Relaxed structures from a DFT study of these cases:
- solid GeI4; molecular crystal, 8 formula units per primitive cell, hypothetical packing copied from the Si analogue
- gaseous GeI4; 8 formula units per primitive cell, hypothetical packing copied from the Si analogue

They can include metastable forms, forms that only their symmetry keeps from distorting, and reference structures, such as a clean host or a free molecule. Many lattices were held, and may come from another functional.

The crystal (GeI4), relaxed in rev-vdW-DF2 with the lattice free:
{"group": "Pa-3", "cell": {"a": 11.867}, "sites": [["Ge", "8c", 0.1289, 0.6289, 0.8711], ["I", "8c", 0.2475, 0.2475, 0.2475], ["I", "24d", 0.0001, 0.2457, 0.0108]]}
